Relaxed structures: Au(001) on ZrO2(110) (polar orthorhombic hafnia structure)

The metal film is strained to fit the substrate, and the learned potential PET-MAD placed it. DFT then relaxed the substrate's upper half and the film's two nearest planes, with the rest of the film rigid.

The substrate's slab alone (48 O and 24 Zr atoms), relaxed in r2SCAN+rVV10:
72
Lattice="-7.3076 5.0843 0 -7.3076 -5.0843 0 0 0 29.1399" pbc="T T F"
O -6.895 -1.652 5.522
O -9.794 1.207 5.5
O -2.486 1.207 5.5
O -6.895 3.432 5.522
O -9.684 -1.245 5.686
O -2.376 -1.245 5.686
Zr -11.385 0.017 5.941
Zr -4.077 0.017 5.941
Zr -8.015 -0.075 5.969
Zr -0.707 -0.075 5.969
O -13.302 0.846 6.035
O -5.995 0.846 6.035
O -11.787 -1.805 6.818
O -4.48 -1.805 6.818
Zr -9.81 -2.55 7.251
Zr -6.332 -2.519 7.267
Zr -9.81 2.534 7.251
Zr -6.332 2.565 7.267
O -8.114 -3.813 7.598
O -8.114 1.271 7.598
O -8.056 -1.252 7.718
O -10.989 0.742 7.717
O -3.681 0.742 7.717
O -8.056 3.832 7.718
O -5.965 -3.821 9.092
O -10.411 -1.829 9.13
O -3.103 -1.829 9.13
O -5.965 1.264 9.092
O -5.863 -1.271 9.201
O -5.863 3.813 9.201
Zr -7.686 0.022 9.422
Zr -0.378 0.022 9.422
Zr -11.505 -0.018 9.591
Zr -4.197 -0.018 9.591
O -9.514 0.711 10.001
O -2.206 0.711 10.001
O -7.998 -1.832 10.467
O -7.998 3.253 10.467
Zr -6.017 -2.56 10.867
Zr -6.017 2.525 10.867
Zr -9.836 -2.519 11.035
Zr -9.836 2.566 11.035
O -7.113 -4.372 11.326
O -7.113 0.713 11.326
O -11.659 1.272 11.256
O -4.352 1.272 11.256
O -11.557 -1.278 11.364
O -4.249 -1.278 11.364
O -6.529 -1.798 12.742
O -9.466 1.292 12.739
O -2.158 1.292 12.739
O -6.529 3.287 12.742
O -9.409 -1.269 12.859
O -2.101 -1.269 12.859
Zr -11.189 0.025 13.191
Zr -7.71 -0.007 13.206
Zr -3.882 0.025 13.191
Zr -0.403 -0.007 13.206
O -13.042 0.739 13.638
O -5.734 0.739 13.638
O -11.525 -1.692 14.424
O -4.218 -1.692 14.424
Zr -9.507 -2.614 14.488
Zr -6.135 -2.525 14.518
Zr -9.507 2.47 14.488
Zr -6.135 2.56 14.518
O -7.838 -3.786 14.771
O -7.838 1.299 14.771
O -10.629 0.894 14.935
O -3.321 0.894 14.935
O -7.727 -1.333 14.958
O -7.727 3.751 14.958

The strained film alone (36 Au atoms), relaxed in r2SCAN+rVV10:
36
Lattice="-7.3076 5.0843 0 -7.3076 -5.0843 0 0 0 29.1399" pbc="T T F"
Au -5.718 -3.619 17.11
Au -8.154 -1.924 17.11
Au -4.094 -1.359 17.11
Au -10.59 -0.229 17.11
Au -6.53 0.336 17.11
Au -2.47 0.901 17.11
Au -8.966 2.03 17.11
Au -4.906 2.595 17.11
Au -7.342 4.29 17.11
Au -7.746 -3.9 19.172
Au -10.182 -2.205 19.172
Au -6.122 -1.64 19.172
Au -2.063 -1.075 19.172
Au -12.618 -0.51 19.172
Au -8.558 0.054 19.172
Au -4.499 0.619 19.172
Au -10.994 1.749 19.172
Au -6.934 2.314 19.172
Au -5.712 -3.613 21.254
Au -8.147 -1.918 21.254
Au -4.088 -1.353 21.254
Au -10.583 -0.223 21.254
Au -6.523 0.342 21.254
Au -2.464 0.907 21.254
Au -8.959 2.036 21.254
Au -4.9 2.601 21.254
Au -7.336 4.296 21.254
Au -7.741 -3.895 23.305
Au -10.177 -2.201 23.305
Au -6.117 -1.636 23.305
Au -2.058 -1.071 23.305
Au -12.613 -0.506 23.305
Au -8.553 0.059 23.305
Au -4.494 0.624 23.305
Au -10.989 1.754 23.305
Au -6.929 2.319 23.305
